Relaxed structures: CuGa2 with Ni on 1 of 7 Cu sites and Al on 5 of 14 Ga sites

The cell and atoms relaxed within their starting symmetry. The learned potential PET-MAD chose the sites of any additives.

The crystal (Al5Cu6Ga9Ni), relaxed in r2SCAN:
21
Lattice="6.2787 -0.0066 0.0054 1.2485 6.8454 -0.0399 2.5156 2.0531 7.3375" pbc="T T T"
Cu 1.28 6.812 -0.009
Al 4.405 1.615 0.299
Ga 6.912 4.424 0.632
Cu 5.042 6.129 1.059
Al 1.917 0.963 1.36
Ga 4.376 3.724 1.702
Cu 2.502 5.467 2.086
Ga 6.927 7.215 2.438
Ga 1.851 3.062 2.748
Cu 6.274 4.808 3.105
Ga 4.39 6.517 3.496
Al 5.607 2.473 3.879
Cu 3.717 4.14 4.148
Ga 8.128 5.847 4.564
Ga 3.166 1.75 4.917
Cu 7.527 3.448 5.195
Al 5.609 5.065 5.572
Al 8.146 7.964 5.934
Ni 5.047 2.746 6.296
Ga 3.159 4.381 6.631
Ga 5.693 7.212 6.937
